Relaxed structures from a DFT study of a regular O atom near the interface of amorphous HfO2 on amorphous In3GaZn2O8

They can include metastable forms and reference structures, such as a clean host or a free molecule. Learned potentials proposed many of the starting structures, and made any amorphous part.

A reaction's end (Ga10HHf40In30O160Zn20, charge +1), relaxed in r2SCAN:
261
Lattice="11 0 0 0 11 0 0 0 26.6804" pbc="T T T"
O 4.353 5.741 0.339
In 1.727 9.244 0.254
O 5.068 0.017 0.512
Ga 0.842 4.08 0.734
O 3.474 8.261 0.741
In 9.632 1.834 0.946
O 10.515 5.397 0.92
Zn 5.076 1.883 1.068
O 0.405 7.79 1.138
O 6.995 5.299 1.437
Zn 6.911 7.387 1.411
O 7.414 9.656 1.482
O 8.856 7.34 1.613
In 9.611 9.395 1.789
In 1.895 0.95 1.939
O 0.593 2.614 1.919
In 4.876 9.51 1.948
O 0.699 10.219 1.9
O 1.95 5.055 1.966
In 3.663 6.518 2.117
Zn 7.215 0.434 2.244
In 8.879 5.254 2.33
O 3.574 2.155 2.401
Ga 0.73 6.444 2.398
O 9.23 0.411 2.477
O 6.417 2.288 2.509
Zn 5.902 4.13 2.469
O 9.14 3.197 2.771
O 5.403 7.615 2.771
O 3.132 10.414 2.923
Zn 3.008 3.792 3.236
O 2.106 7.319 3.321
O 4.579 5.029 3.5
O 5.786 10.718 3.535
O 10.515 5.894 3.67
In 1.54 9.248 3.679
Zn 4.236 0.861 3.826
O 10.262 9.096 3.9
Zn 7.732 2.437 3.963
In 10.986 3.394 3.976
O 7.885 5.633 4.24
O 0.664 1.306 4.285
In 9.937 0.139 4.505
In 9.255 7.373 4.642
In 5.809 6.601 4.652
O 1.863 3.966 4.764
O 7.999 0.702 4.945
O 7.324 8.104 4.955
In 6.634 9.96 5.311
O 3.487 1.372 5.478
O 9.783 3.672 5.643
O 7.033 3.105 5.68
O 3.878 6.974 5.656
O 1.849 9.327 5.738
Ga 8.06 4.661 5.855
In 2.745 5.274 6.077
In 1.525 1.166 6.224
O 4.746 9.748 6.337
O 6.293 5.516 6.371
O 10.637 0.031 6.526
O 10.106 7.72 6.541
Ga 3.356 8.516 6.511
H 0.392 6.294 6.84
Ga 4.24 0.449 6.897
In 7.599 1.431 6.948
Zn 5.479 3.603 6.901
Zn 0.33 9.191 6.966
O 7.466 10.356 7.205
O 0.987 5.653 7.289
O 5.548 1.598 7.429
O 8.815 5.311 7.448
O 3.783 4.284 7.51
In 10.483 3.896 7.671
O 2.707 0.32 7.887
O 0.854 2.306 7.898
Ga 9.123 7.057 7.944
O 9.043 2.296 8.099
Zn 6.329 6.086 8.178
O 2.816 8.118 8.235
In 10.277 0.542 8.572
O 7.529 7.574 8.72
O 6.314 4.094 8.806
O 0.487 9.75 8.854
Zn 1.491 6.821 9.041
In 7.002 9.697 9.097
O 10.433 6.995 9.261
Zn 5.397 1.315 9.443
Zn 2.104 1.952 9.355
In 2.647 9.818 9.517
In 4.302 4.475 9.585
O 4.946 10.386 9.588
O 7.265 1.185 9.723
O 9.042 10.023 9.729
In 7.981 3.347 9.775
O 10.036 4.231 9.777
O 5.262 6.445 9.834
O 3.965 2.455 9.872
O 2.62 5.67 10.207
Ga 10.501 8.803 10.266
O 10.424 1.203 10.512
O 2.295 0.469 10.729
O 1.312 8.041 10.715
Ga 9.796 5.899 10.768
In 7.005 7.066 11.019
O 1.642 2.977 11.175
O 8 5.256 11.155
In 3.761 7.19 11.155
O 6.63 9.094 11.153
In 8.528 0.56 11.268
O 9.168 7.659 11.309
In 10.596 3.03 11.601
O 3.529 9.164 11.582
Ga 5.139 10.132 11.576
O 8.484 2.692 11.771
Zn 0.761 0.389 11.859
In 3.548 1.93 11.925
O 4.054 4.107 12.051
In 2.013 4.8 12.103
O 10.791 9.701 12.08
O 5.417 0.9 12.222
O 10.854 5.233 12.166
O 5.405 6.768 12.55
In 1.339 8.363 12.796
Zn 8.042 4.217 12.91
O 8.054 10.683 13.046
O 2.602 6.607 13.149
In 9.127 8.79 13.103
O 10.803 1.51 13.154
Ga 4.977 5.105 13.264
O 2.593 0.997 13.555
O 5.202 9.857 13.665
O 6.384 4.088 13.791
O 1.221 3.933 13.948
O 10.709 7.501 13.863
O 7.722 7.67 14.044
Zn 5.876 8.056 14.001
Hf 6.352 0.431 14.227
Zn 3.377 10.379 14.338
O 9.193 4.589 14.412
Hf 10.964 5.589 14.385
Zn 9.776 0.719 14.694
Hf 1.177 2.035 14.696
O 2.245 8.772 14.671
O 4.303 5.303 14.993
O 5.188 1.936 15.092
O 8.07 0.454 15.398
Hf 3.139 7.004 15.36
O 0.481 10.944 15.375
Zn 8.278 6.717 15.572
O 10.43 2.431 15.668
O 4.9 7.984 15.678
Hf 5.809 3.904 15.774
O 1.481 5.926 15.824
O 2.456 2.386 16.227
O 5.847 10.767 16.173
O 9.993 5.959 16.255
O 3.108 10.727 16.285
O 7.473 2.815 16.38
Hf 9.248 3.868 16.438
O 6.934 5.463 16.382
Hf 1.358 9.745 16.676
Hf 4.334 1.211 16.852
O 7.644 7.959 17.04
Hf 5.815 8.948 17.211
Hf 7.788 0.932 17.328
O 4.648 3.418 17.347
O 2.508 7.836 17.283
O 10.803 8.298 17.372
O 0.139 4.124 17.592
Hf 0.646 6.425 17.659
O 9.482 10.697 17.66
Hf 2.022 3.327 17.915
O 9.239 2.096 18.245
O 8.622 4.662 18.218
O 5.941 1.284 18.314
Hf 9.044 8.819 18.334
Hf 7.07 6.032 18.352
O 5.307 7.399 18.431
O 4.489 9.917 18.527
O 7.226 10.039 18.524
O 1.29 10.68 18.473
O 3.359 1.886 18.676
O 2.187 5.196 18.717
O 0.891 2.147 19.124
Hf 10.484 0.576 19.232
Hf 5.236 3.007 19.442
Hf 10.05 3.692 19.435
O 5.978 4.824 19.354
Hf 3.6 8.159 19.369
O 10.678 5.885 19.505
O 8.341 7.202 19.49
O 1.486 7.73 19.738
O 10.013 9.494 19.997
Hf 5.906 10.714 20.044
Hf 2.502 0.676 20.09
O 6.827 2.438 20.502
Hf 1.527 5.79 20.642
O 4.518 1.048 20.729
O 9.822 1.954 20.707
O 8.719 4.513 20.741
O 3.624 6.593 20.661
O 2.719 9.712 20.737
O 5.09 9.05 20.914
O 0.636 0.192 21.006
O 0.491 4.001 21.037
O 4.282 3.696 21.137
Hf 9.293 6.362 21.141
Hf 0.702 9.081 21.194
O 7.337 10.674 21.395
O 2.299 1.93 21.716
O 0.102 6.988 21.885
Hf 7.489 3.482 21.99
Hf 0.316 2.151 22.077
O 8.026 7.624 22.097
Hf 4.401 5.497 22.21
O 6.415 5.204 22.388
O 2.262 5.64 22.539
Hf 4.15 2.154 22.648
Hf 3.909 9.134 22.589
Hf 8.204 9.536 22.673
O 1.963 8.567 22.827
O 10.22 9.408 22.801
O 4.198 0.031 23.114
O 8.864 5.383 23.095
O 6.19 2.363 23.256
O 8.895 2.618 23.28
O 4.804 7.369 23.282
O 4.037 4.059 23.624
O 0.603 0.674 23.723
O 0.438 3.254 23.814
Hf 7.262 6.591 23.805
Hf 1.354 6.867 23.826
O 7.273 8.652 24.276
O 8.615 10.925 24.269
Hf 9.728 4.208 24.539
O 3.213 1.836 24.554
Hf 7.522 1.714 24.683
Hf 10.51 10.253 24.692
O 6.136 0.191 24.923
O 10.935 5.91 24.913
O 3.741 9.199 24.868
O 5.761 5.794 25.005
O 2.804 6.304 25.063
O 0.58 8.501 25.245
Hf 4.13 0.121 25.254
Hf 1.178 1.899 25.259
O 8.058 3.511 25.506
O 8.402 6.278 25.511
Hf 3.869 4.317 25.594
Hf 4.489 7.38 25.591
Hf 7.283 9.894 26.077
O 10.848 0.575 26.204
O 10.609 3.131 26.202
O 9.291 9.151 26.23
O 5.308 3.145 26.336
O 2.184 3.501 26.286
Zn 6.767 4.688 26.308
Hf 10.036 7.114 26.355
O 2.386 0.304 26.504
O 6.035 8.298 26.571
O 7.922 0.966 26.657

A reaction's end (Ga10HHf40In30O160Zn20, charge +1), relaxed in r2SCAN:
261
Lattice="11 0 0 0 11 0 0 0 26.6804" pbc="T T T"
O 4.333 5.752 0.329
In 1.713 9.266 0.257
O 5.035 0.042 0.526
Ga 0.839 4.093 0.747
O 3.461 8.275 0.729
In 9.625 1.849 0.945
O 10.507 5.408 0.913
Zn 5.018 1.911 1.078
O 0.388 7.806 1.133
O 6.982 5.32 1.415
Zn 6.894 7.409 1.419
O 7.408 9.658 1.465
O 8.843 7.354 1.62
In 9.604 9.414 1.776
O 0.565 2.63 1.92
O 0.692 10.239 1.899
In 1.875 0.978 1.977
O 1.926 5.054 2.007
In 4.847 9.525 1.954
In 3.638 6.52 2.104
Zn 7.196 0.454 2.185
In 8.86 5.262 2.317
O 3.54 2.203 2.43
Zn 5.893 4.144 2.438
Ga 0.713 6.464 2.403
O 9.213 0.426 2.47
O 6.395 2.3 2.491
O 9.12 3.209 2.767
O 5.369 7.628 2.763
O 3.118 10.437 2.944
O 2.094 7.349 3.298
Zn 2.999 3.825 3.354
O 4.577 5.039 3.472
O 5.789 10.74 3.513
O 10.49 5.907 3.664
In 1.522 9.264 3.686
Zn 4.251 0.89 3.81
Zn 7.709 2.429 3.943
O 10.248 9.115 3.875
In 10.968 3.431 3.975
O 7.853 5.635 4.218
O 0.669 1.326 4.261
In 9.939 0.157 4.496
In 9.204 7.396 4.593
In 5.735 6.588 4.651
O 8.002 0.711 4.943
O 1.817 3.989 4.863
O 7.252 8.09 4.94
In 6.636 9.972 5.291
O 3.49 1.439 5.45
O 7.014 3.109 5.658
O 9.775 3.675 5.651
O 3.804 6.933 5.686
Ga 8.046 4.66 5.825
O 1.82 9.302 5.75
In 1.524 1.252 6.208
In 2.558 5.322 6.277
O 4.72 9.784 6.27
O 6.258 5.515 6.36
O 10.656 0.083 6.516
O 9.847 7.977 6.494
Ga 3.358 8.526 6.477
Ga 4.243 0.487 6.845
In 7.612 1.456 6.939
Zn 5.45 3.617 6.868
Zn 0.277 9.202 6.943
O 7.429 10.384 7.199
O 5.55 1.616 7.421
O 8.772 5.364 7.389
O 3.796 4.313 7.557
O 0.978 5.666 7.632
In 10.519 3.994 7.66
Ga 8.882 7.159 7.776
O 2.722 0.375 7.852
O 0.842 2.327 7.913
O 9.049 2.336 8.097
Zn 6.224 6.09 8.154
O 2.976 8.169 8.257
H 10.88 6.475 8.463
In 10.313 0.588 8.555
O 7.389 7.63 8.701
O 6.33 4.076 8.802
O 0.533 9.752 8.837
Zn 1.825 6.794 9.049
O 10.233 6.944 9.085
In 6.997 9.763 9.111
Zn 5.411 1.329 9.423
Zn 2.106 1.992 9.361
In 2.707 9.886 9.452
In 4.353 4.434 9.621
O 4.929 10.408 9.623
O 7.274 1.132 9.715
O 9.07 10.023 9.709
In 8.002 3.353 9.758
O 10.04 4.25 9.783
O 3.976 2.435 9.899
O 5.298 6.408 9.869
Ga 10.54 8.841 10.238
O 2.744 5.642 10.314
O 10.442 1.201 10.511
O 2.305 0.474 10.718
O 1.154 7.837 10.657
Ga 9.806 5.884 10.78
In 7.04 7.075 10.985
O 1.652 2.974 11.185
O 8.014 5.265 11.181
In 3.869 7.161 11.237
O 9.217 7.662 11.229
O 6.607 9.086 11.159
In 8.552 0.559 11.268
O 3.458 9.128 11.549
In 10.604 3.029 11.597
Ga 5.107 10.117 11.591
O 8.484 2.69 11.748
Zn 0.792 0.397 11.874
In 3.557 1.913 11.945
O 4.074 4.055 12.115
In 2.039 4.775 12.146
O 10.853 9.688 12.053
O 5.42 0.882 12.243
O 10.867 5.211 12.173
O 5.479 6.731 12.587
In 1.374 8.314 12.731
Zn 8.049 4.202 12.912
O 8.096 10.665 13.048
O 10.792 1.506 13.149
In 9.175 8.774 13.069
O 2.652 6.595 13.153
Ga 5.008 5.073 13.296
O 2.569 0.964 13.546
O 5.184 9.826 13.641
O 6.408 4.05 13.821
O 10.735 7.479 13.822
O 1.219 3.915 13.968
O 7.769 7.679 14.036
Zn 5.92 8.051 14.018
Hf 6.339 0.414 14.229
Zn 3.359 10.352 14.339
O 9.199 4.576 14.414
Hf 10.968 5.577 14.387
O 2.238 8.747 14.649
Zn 9.756 0.698 14.675
Hf 1.159 2.008 14.708
O 4.316 5.292 15.012
O 5.19 1.919 15.102
O 8.049 0.467 15.397
Hf 3.147 7.003 15.364
O 0.464 10.929 15.367
Zn 8.288 6.716 15.571
O 10.415 2.408 15.67
O 4.915 7.973 15.674
Hf 5.811 3.892 15.798
O 1.488 5.922 15.819
O 2.45 2.362 16.225
O 10 5.956 16.25
O 5.823 10.737 16.153
O 3.094 10.711 16.279
O 7.473 2.816 16.405
Hf 9.252 3.863 16.439
O 6.942 5.46 16.379
Hf 1.345 9.733 16.676
Hf 4.324 1.187 16.854
O 7.648 7.952 17.038
Hf 5.818 8.938 17.214
Hf 7.793 0.934 17.333
O 2.507 7.836 17.278
O 4.624 3.407 17.351
O 10.8 8.29 17.37
O 0.146 4.117 17.582
Hf 0.65 6.416 17.656
O 9.484 10.695 17.656
Hf 2.033 3.321 17.91
O 9.242 2.092 18.25
O 8.633 4.664 18.216
O 5.94 1.275 18.306
Hf 7.078 6.027 18.349
Hf 9.044 8.817 18.334
O 5.307 7.394 18.434
O 4.489 9.917 18.52
O 7.226 10.036 18.518
O 1.285 10.675 18.468
O 3.357 1.869 18.673
O 2.188 5.192 18.712
O 0.896 2.147 19.122
Hf 10.486 0.575 19.232
O 5.982 4.811 19.333
Hf 5.233 2.998 19.443
Hf 10.059 3.691 19.436
Hf 3.602 8.16 19.372
O 10.682 5.881 19.5
O 8.344 7.201 19.489
O 1.489 7.729 19.735
O 10.011 9.495 19.995
Hf 5.904 10.713 20.041
Hf 2.5 0.676 20.095
O 6.826 2.436 20.5
Hf 1.529 5.789 20.639
O 4.518 1.048 20.728
O 9.826 1.954 20.707
O 8.719 4.51 20.736
O 3.625 6.587 20.653
O 2.718 9.712 20.734
O 5.085 9.052 20.911
O 0.635 0.191 21.006
O 0.492 4.003 21.037
O 4.282 3.698 21.133
Hf 9.293 6.359 21.141
Hf 0.701 9.081 21.191
O 7.339 10.673 21.384
O 2.298 1.932 21.715
O 0.1 6.991 21.879
Hf 7.488 3.483 21.988
Hf 0.317 2.153 22.082
O 8.027 7.624 22.091
Hf 4.397 5.502 22.212
O 6.411 5.207 22.38
O 2.258 5.648 22.535
Hf 3.903 9.144 22.592
Hf 4.147 2.158 22.65
Hf 8.205 9.537 22.664
O 1.959 8.574 22.824
O 10.219 9.412 22.796
O 4.193 0.042 23.116
O 8.858 5.382 23.09
O 6.186 2.366 23.256
O 8.892 2.619 23.28
O 4.796 7.377 23.275
O 4.03 4.062 23.619
O 0.603 0.681 23.725
O 0.436 3.26 23.813
Hf 7.256 6.595 23.801
Hf 1.347 6.876 23.823
O 7.267 8.656 24.263
O 8.607 10.927 24.262
Hf 9.726 4.209 24.538
O 3.209 1.848 24.558
Hf 7.516 1.716 24.685
Hf 10.506 10.259 24.687
O 6.126 0.196 24.932
O 10.925 5.919 24.906
O 3.734 9.21 24.862
O 5.749 5.801 24.996
O 2.796 6.31 25.053
O 0.578 8.511 25.241
Hf 4.119 0.132 25.262
Hf 1.172 1.904 25.269
O 8.053 3.514 25.503
O 8.393 6.286 25.505
Hf 3.857 4.324 25.59
Hf 4.478 7.39 25.587
Hf 7.281 9.889 26.064
O 10.832 0.58 26.199
O 10.605 3.14 26.2
O 9.286 9.154 26.219
O 5.295 3.157 26.337
O 2.174 3.514 26.292
Zn 6.759 4.696 26.293
Hf 10.029 7.12 26.351
O 2.372 0.327 26.508
O 6.027 8.304 26.556
O 7.916 0.969 26.657

A reaction's end (Ga10HHf40In30O160Zn20, charge +1), relaxed in r2SCAN:
261
Lattice="11 0 0 0 11 0 0 0 26.6804" pbc="T T T"
O 4.352 5.733 0.334
In 1.734 9.249 0.267
O 5.053 0.017 0.531
Ga 0.858 4.072 0.743
O 3.482 8.254 0.747
In 9.648 1.83 0.942
O 10.524 5.388 0.901
Zn 5.024 1.892 1.066
O 0.407 7.784 1.132
O 6.996 5.3 1.425
Zn 6.917 7.392 1.431
O 7.433 9.628 1.472
O 8.865 7.337 1.658
In 9.641 9.397 1.776
O 0.58 2.615 1.919
O 0.731 10.203 1.933
In 1.883 0.956 2.006
O 1.953 5.032 2.003
In 4.866 9.501 1.961
Zn 7.218 0.438 2.145
In 3.679 6.499 2.117
In 8.882 5.239 2.308
O 3.558 2.18 2.427
Ga 0.745 6.444 2.399
O 9.242 0.407 2.465
O 6.403 2.274 2.481
Zn 5.912 4.121 2.451
O 9.139 3.191 2.774
O 5.412 7.615 2.812
O 3.149 10.415 2.971
Zn 3.016 3.804 3.348
O 2.127 7.316 3.307
O 4.598 5.019 3.489
O 5.822 10.719 3.512
O 10.528 5.854 3.65
In 1.584 9.226 3.744
Zn 4.288 0.882 3.804
Zn 7.735 2.371 3.917
O 10.275 9.093 3.877
In 10.982 3.449 3.983
O 7.893 5.655 4.222
O 0.695 1.327 4.254
In 9.984 0.137 4.494
In 9.229 7.378 4.574
In 5.752 6.56 4.704
O 8.044 0.67 4.939
O 1.855 3.909 4.877
O 7.278 8.053 5.168
In 6.649 9.978 5.29
O 3.543 1.401 5.455
O 7.053 3.06 5.619
O 9.8 3.71 5.677
Ga 8.073 4.624 5.808
O 3.853 6.882 5.776
O 1.916 9.206 5.811
In 1.564 1.323 6.194
In 2.591 5.255 6.302
O 4.768 9.726 6.341
O 6.301 5.413 6.353
O 10.067 7.863 6.415
O 10.716 0.07 6.512
Ga 3.427 8.454 6.612
Zn 5.46 3.548 6.82
Ga 4.262 0.438 6.867
In 7.643 1.447 6.928
Zn 0.347 9.212 6.944
H 7.308 8.035 7.149
O 7.449 10.389 7.212
O 5.579 1.572 7.412
O 8.719 5.304 7.479
O 3.824 4.206 7.551
O 0.993 5.575 7.565
In 10.54 3.987 7.711
O 2.709 0.371 7.822
Ga 9.272 7.025 7.774
O 0.854 2.321 7.917
O 9.075 2.286 8.111
O 7.511 7.764 8.075
Zn 6.631 5.852 8.192
O 3.066 8.124 8.451
In 10.351 0.571 8.567
O 6.392 3.904 8.795
O 0.523 9.722 8.861
Zn 1.436 6.709 9.085
In 7.006 9.813 9.146
O 10.26 7.024 9.27
Zn 5.441 1.38 9.426
Zn 2.107 2.095 9.377
In 2.629 9.983 9.452
In 4.428 4.452 9.585
O 4.889 10.473 9.602
O 7.287 1.063 9.786
In 8.054 3.264 9.815
O 10.024 4.23 9.814
O 5.635 6.306 9.813
O 9.062 9.993 9.756
O 3.992 2.468 9.904
O 2.859 5.771 10.206
Ga 10.481 8.765 10.277
O 10.465 1.226 10.516
In 4.078 7.461 10.493
O 2.276 0.558 10.73
O 1.115 7.804 10.74
Ga 9.764 5.906 10.789
O 6.331 8.884 10.972
O 1.648 3.086 11.124
O 8.014 5.211 11.224
In 8.637 0.53 11.323
O 9.099 7.667 11.366
In 7.032 6.997 11.512
O 3.404 9.127 11.486
Ga 5.04 10.146 11.574
In 10.639 3.059 11.67
O 8.512 2.64 11.815
Zn 0.782 0.374 11.895
In 3.533 1.97 11.948
In 2.053 4.927 12.01
O 4.022 4.074 12.102
O 10.826 9.686 12.074
O 5.383 0.894 12.238
O 10.871 5.264 12.158
O 5.138 6.806 12.537
In 1.399 8.304 12.748
Zn 8.082 4.159 12.959
O 7.939 10.529 12.967
O 10.769 1.474 13.169
In 9.173 8.786 13.169
Ga 4.906 5.125 13.273
O 2.56 0.978 13.536
O 2.196 6.446 13.472
O 5.125 9.831 13.612
O 6.381 4.178 13.766
O 7.603 7.528 13.823
O 1.194 3.872 13.886
O 10.681 7.559 13.939
Zn 5.752 8.035 14.013
Hf 6.319 0.397 14.191
O 9.262 4.622 14.397
Hf 0.087 5.63 14.378
Zn 3.329 10.373 14.358
Hf 1.178 2.045 14.691
O 2.249 8.755 14.675
Zn 9.8 0.718 14.775
O 4.296 5.296 15.023
O 5.203 1.937 15.058
O 8.053 0.444 15.336
Hf 3.082 6.954 15.403
O 0.481 10.925 15.38
Zn 8.266 6.685 15.461
O 10.438 2.421 15.697
Hf 5.828 3.899 15.745
O 4.856 7.966 15.695
O 1.507 5.796 15.96
O 5.819 10.744 16.127
O 2.467 2.407 16.21
O 10.01 5.982 16.244
O 7.504 2.813 16.336
O 3.093 10.744 16.296
Hf 9.27 3.903 16.414
O 6.961 5.456 16.352
Hf 1.354 9.728 16.677
Hf 4.33 1.229 16.828
O 7.652 7.971 16.942
Hf 5.804 8.937 17.193
Hf 7.785 0.935 17.292
O 4.692 3.404 17.327
O 2.483 7.827 17.302
O 10.797 8.3 17.372
O 0.097 4.107 17.619
O 9.472 10.692 17.622
Hf 0.613 6.424 17.699
Hf 1.982 3.324 17.907
O 8.609 4.644 18.207
O 5.942 1.272 18.285
O 9.2 2.062 18.275
Hf 7.066 6.017 18.326
Hf 9.024 8.812 18.296
O 5.314 7.388 18.419
O 4.485 9.898 18.519
O 7.216 10.025 18.497
O 1.277 10.666 18.471
O 3.35 1.898 18.66
O 2.171 5.16 18.751
O 0.873 2.125 19.117
Hf 10.461 0.553 19.229
O 5.98 4.816 19.34
Hf 5.233 2.999 19.427
Hf 10.018 3.665 19.443
Hf 3.594 8.142 19.364
O 10.657 5.864 19.521
O 8.332 7.196 19.454
O 1.469 7.703 19.736
O 10 9.485 19.971
Hf 5.899 10.699 20.026
Hf 2.491 0.665 20.067
O 6.814 2.423 20.496
O 4.509 1.029 20.709
O 9.809 1.93 20.718
O 8.693 4.506 20.74
Hf 1.512 5.765 20.655
O 3.617 6.582 20.659
O 2.71 9.695 20.719
O 5.083 9.039 20.906
O 0.63 0.175 20.999
O 0.471 3.979 21.043
O 4.287 3.684 21.131
Hf 9.277 6.354 21.133
Hf 0.691 9.067 21.18
O 7.331 10.658 21.378
O 2.296 1.913 21.701
O 0.086 6.975 21.888
Hf 7.474 3.461 21.99
Hf 0.315 2.13 22.075
O 8.01 7.616 22.084
Hf 4.398 5.484 22.206
O 6.41 5.19 22.389
O 2.258 5.628 22.543
Hf 4.143 2.136 22.638
Hf 3.902 9.126 22.579
Hf 8.195 9.528 22.665
O 1.954 8.561 22.814
O 10.209 9.4 22.789
O 4.202 0.019 23.112
O 8.862 5.376 23.096
O 6.183 2.343 23.261
O 8.882 2.605 23.285
O 4.792 7.362 23.278
O 4.032 4.043 23.616
O 0.607 0.657 23.726
O 0.435 3.233 23.811
Hf 7.263 6.577 23.803
Hf 1.353 6.865 23.824
O 7.27 8.637 24.271
O 8.609 10.911 24.272
O 3.209 1.82 24.548
Hf 9.732 4.188 24.533
Hf 7.513 1.703 24.693
Hf 10.511 10.237 24.684
O 6.133 0.173 24.938
O 10.93 5.902 24.9
O 3.732 9.191 24.87
O 5.757 5.785 24.997
O 2.802 6.297 25.063
O 0.589 8.493 25.245
Hf 4.126 0.111 25.26
Hf 1.181 1.88 25.267
O 8.063 3.497 25.515
O 8.398 6.277 25.518
Hf 3.869 4.311 25.585
Hf 4.486 7.374 25.588
Hf 7.291 9.865 26.068
O 10.846 0.55 26.204
O 10.618 3.117 26.197
O 9.297 9.13 26.224
O 5.307 3.133 26.324
O 2.186 3.496 26.282
Zn 6.769 4.685 26.298
Hf 10.046 7.097 26.348
O 2.388 0.309 26.519
O 6.037 8.281 26.572
O 7.922 0.949 26.671
